Relaxed surfaces of Pt3Sc2Ti11B24Mo8 (Pmmm)

Miller indices refer to the conventional cell with roughly a = 3.0 Å, b = 3.2 Å, c = 51.1 Å. A slab's termination, or an adsorbate's site, needn't be the most stable one. Unless it was free, the lattice is the bulk crystal's, which may come from another functional.

A (001) slab with Pt3Sc2 beyond the crystal's formula (24 B, 8 Mo, 6 Pt, 4 Sc and 11 Ti atoms), relaxed in PBEsol:
53
Lattice="3.0492 0 0 0 3.1665 0 0 0 73.0958" pbc="T T F"
Pt 0 0 7.759
Sc 1.525 1.583 9.248
Pt 0 0 11.093
Sc 1.525 1.583 12.8
Pt 0 0 14.617
Ti 1.525 1.583 16.219
B 0 0 17.007
B 1.525 0 17.948
Mo 0 1.583 18.668
Ti 1.525 0 20.424
B 0 1.583 21.143
B 1.525 1.583 22.143
Mo 0 0 22.857
Ti 1.525 1.583 24.601
B 0 0 25.317
B 1.525 0 26.303
Mo 0 1.583 27.044
Mo 1.525 0 28.784
B 0 1.583 29.523
B 1.525 1.583 30.456
Ti 0 0 31.311
B 1.525 1.583 32.2
B 0 1.583 33.063
Ti 1.525 0 33.938
B 0 1.583 34.808
B 1.525 1.583 35.675
Ti 0 0 36.548
B 1.525 1.583 37.421
B 0 1.583 38.287
Ti 1.525 0 39.158
B 0 1.583 40.033
B 1.525 1.583 40.895
Ti 0 0 41.784
B 1.525 1.583 42.64
B 0 1.583 43.573
Mo 1.525 0 44.312
Mo 0 1.583 46.052
B 1.525 0 46.793
B 0 0 47.779
Ti 1.525 1.583 48.494
Mo 0 0 50.239
B 1.525 1.583 50.952
B 0 1.583 51.953
Ti 1.525 0 52.672
Mo 0 1.583 54.428
B 1.525 0 55.147
B 0 0 56.089
Ti 1.525 1.583 56.877
Pt 0 0 58.479
Sc 1.525 1.583 60.296
Pt 0 0 62.002
Sc 1.525 1.583 63.848
Pt 0 0 65.337

A (001) slab (48 B, 16 Mo, 6 Pt, 4 Sc and 22 Ti atoms), relaxed in PBEsol:
96
Lattice="4.3959 0 0 0.1659 4.3928 0 0 0 65.9279" pbc="T T F"
Pt 0 0 7.707
Sc 2.198 0 9.19
Sc 0.083 2.196 9.19
Pt 2.281 2.196 10.922
Pt 0 0 11.11
Ti 2.198 0 12.622
Ti 0.083 2.196 12.622
B 0 0 13.44
B 2.281 2.196 13.398
B 3.334 1.103 14.358
B 1.228 3.29 14.358
Mo 1.141 1.099 15.079
Mo 3.421 3.294 15.079
Ti 3.339 1.098 16.837
Ti 1.223 3.295 16.837
B 1.14 1.098 17.556
B 3.422 3.295 17.556
B 2.198 0 18.556
B 0.083 2.196 18.556
Mo 0 0 19.27
Mo 2.281 2.196 19.269
Ti 2.198 0 21.015
Ti 0.083 2.196 21.015
B 0 0 21.732
B 2.281 2.196 21.731
B 3.338 1.098 22.718
B 1.223 3.295 22.718
Mo 1.141 1.098 23.458
Mo 3.421 3.294 23.458
Mo 3.338 1.098 25.198
Mo 1.223 3.295 25.198
B 1.14 1.098 25.936
B 3.421 3.295 25.936
B 2.198 0 26.87
B 0.083 2.196 26.87
Ti 0 0 27.726
Ti 2.281 2.196 27.726
B 2.198 0 28.615
B 0.083 2.196 28.615
B 1.14 1.098 29.478
B 3.421 3.295 29.478
Ti 3.338 1.098 30.353
Ti 1.223 3.295 30.353
B 1.14 1.098 31.224
B 3.421 3.295 31.224
B 2.198 0 32.09
B 0.083 2.196 32.09
Ti 0 0 32.964
Ti 2.281 2.196 32.964
B 2.198 0 33.838
B 0.083 2.196 33.838
B 1.14 1.098 34.704
B 3.421 3.295 34.704
Ti 3.338 1.098 35.575
Ti 1.223 3.295 35.575
B 1.141 1.098 36.45
B 3.421 3.295 36.45
B 2.198 0 37.313
B 0.083 2.196 37.313
Ti 0 0 38.202
Ti 2.281 2.196 38.202
B 2.198 0 39.058
B 0.083 2.196 39.058
B 1.14 1.098 39.992
B 3.421 3.295 39.992
Mo 3.338 1.098 40.73
Mo 1.223 3.295 40.73
Mo 1.14 1.098 42.47
Mo 3.422 3.295 42.47
B 3.338 1.098 43.21
B 1.223 3.295 43.21
B 0 0 44.197
B 2.281 2.196 44.196
Ti 2.198 0 44.913
Ti 0.083 2.196 44.913
Mo 0 0 46.659
Mo 2.281 2.196 46.658
B 2.198 0 47.372
B 0.083 2.196 47.372
B 1.141 1.099 48.372
B 3.421 3.294 48.372
Ti 3.338 1.098 49.091
Ti 1.224 3.294 49.091
Mo 1.14 1.098 50.849
Mo 3.422 3.295 50.849
B 3.343 1.094 51.57
B 1.219 3.299 51.57
B 0 0 52.53
B 2.281 2.196 52.488
Ti 2.198 0 53.306
Ti 0.083 2.196 53.306
Pt 2.281 2.196 54.818
Pt 0 0 55.006
Sc 2.198 0 56.738
Sc 0.083 2.196 56.738
Pt 2.281 2.196 58.221

A (001) slab with Pt2Sc2 beyond the crystal's formula (48 B, 16 Mo, 8 Pt, 6 Sc and 22 Ti atoms), relaxed in PBEsol:
100
Lattice="4.3959 0 0 0.1659 4.3928 0 0 0 69.47" pbc="T T F"
Sc 2.198 0 7.818
Pt 0 0 9.294
Pt 2.281 2.196 9.294
Sc 0.083 2.196 10.916
Sc 2.198 0 11.039
Pt 0 0 12.8
Pt 2.281 2.196 12.8
Ti 2.198 0 14.412
Ti 0.083 2.196 14.4
B 0 0 15.193
B 2.281 2.196 15.193
B 3.34 1.1 16.134
B 1.222 3.293 16.134
Mo 1.141 1.098 16.854
Mo 3.421 3.295 16.854
Ti 3.339 1.098 18.611
Ti 1.223 3.294 18.611
B 1.141 1.098 19.33
B 3.421 3.295 19.33
B 2.198 0 20.331
B 0.083 2.196 20.33
Mo 0 0 21.044
Mo 2.281 2.196 21.044
Ti 2.198 0 22.789
Ti 0.083 2.196 22.789
B 0 0 23.505
B 2.281 2.196 23.505
B 3.338 1.098 24.491
B 1.223 3.295 24.491
Mo 1.14 1.098 25.232
Mo 3.421 3.295 25.232
Mo 3.338 1.098 26.971
Mo 1.223 3.295 26.971
B 1.14 1.098 27.709
B 3.421 3.295 27.709
B 2.198 0 28.643
B 0.083 2.196 28.643
Ti 0 0 29.498
Ti 2.281 2.196 29.498
B 2.198 0 30.387
B 0.083 2.196 30.387
B 1.14 1.098 31.25
B 3.421 3.295 31.25
Ti 3.338 1.098 32.125
Ti 1.223 3.295 32.125
B 1.14 1.098 32.995
B 3.421 3.295 32.995
B 2.198 0 33.862
B 0.083 2.196 33.862
Ti 0 0 34.735
Ti 2.281 2.196 34.735
B 2.198 0 35.608
B 0.083 2.196 35.608
B 1.14 1.098 36.475
B 3.421 3.295 36.475
Ti 3.338 1.098 37.345
Ti 1.223 3.295 37.345
B 1.14 1.098 38.22
B 3.421 3.295 38.22
B 2.198 0 39.083
B 0.083 2.196 39.083
Ti 0 0 39.972
Ti 2.281 2.196 39.972
B 2.198 0 40.827
B 0.083 2.196 40.827
B 1.14 1.098 41.761
B 3.421 3.295 41.761
Mo 3.338 1.098 42.499
Mo 1.223 3.295 42.499
Mo 1.14 1.098 44.238
Mo 3.421 3.295 44.238
B 3.338 1.098 44.979
B 1.223 3.295 44.979
B 0 0 45.965
B 2.281 2.196 45.965
Ti 2.198 0 46.681
Ti 0.083 2.196 46.681
Mo 0 0 48.426
Mo 2.281 2.196 48.426
B 2.198 0 49.139
B 0.083 2.196 49.14
B 1.141 1.098 50.14
B 3.421 3.295 50.14
Ti 3.339 1.098 50.859
Ti 1.223 3.294 50.859
Mo 1.141 1.098 52.616
Mo 3.421 3.295 52.616
B 3.34 1.1 53.336
B 1.222 3.293 53.336
B 0 0 54.277
B 2.281 2.196 54.277
Ti 2.198 0 55.058
Ti 0.083 2.196 55.07
Pt 0 0 56.67
Pt 2.281 2.196 56.67
Sc 2.198 0 58.431
Sc 0.083 2.196 58.554
Pt 0 0 60.176
Pt 2.281 2.196 60.176
Sc 2.198 0 61.652

A (001) slab with Pt beyond the crystal's formula (24 B, 8 Mo, 4 Pt, 2 Sc and 11 Ti atoms), relaxed in PBEsol:
49
Lattice="3.0492 0 0 0 3.1665 0 0 0 65.9279" pbc="T T F"
Pt 0 0 7.508
Sc 1.525 1.583 9.054
Pt 0 0 11.045
Ti 1.525 1.583 12.609
B 0 0 13.419
B 1.525 0 14.358
Mo 0 1.583 15.079
Ti 1.525 0 16.833
B 0 1.583 17.556
B 1.525 1.583 18.554
Mo 0 0 19.269
Ti 1.525 1.583 21.014
B 0 0 21.732
B 1.525 0 22.717
Mo 0 1.583 23.458
Mo 1.525 0 25.198
B 0 1.583 25.937
B 1.525 1.583 26.87
Ti 0 0 27.726
B 1.525 1.583 28.615
B 0 1.583 29.478
Ti 1.525 0 30.353
B 0 1.583 31.224
B 1.525 1.583 32.091
Ti 0 0 32.964
B 1.525 1.583 33.837
B 0 1.583 34.704
Ti 1.525 0 35.575
B 0 1.583 36.45
B 1.525 1.583 37.313
Ti 0 0 38.202
B 1.525 1.583 39.058
B 0 1.583 39.991
Mo 1.525 0 40.729
Mo 0 1.583 42.47
B 1.525 0 43.211
B 0 0 44.196
Ti 1.525 1.583 44.914
Mo 0 0 46.659
B 1.525 1.583 47.374
B 0 1.583 48.372
Ti 1.525 0 49.095
Mo 0 1.583 50.849
B 1.525 0 51.57
B 0 0 52.509
Ti 1.525 1.583 53.319
Pt 0 0 54.883
Sc 1.525 1.583 56.874
Pt 0 0 58.42
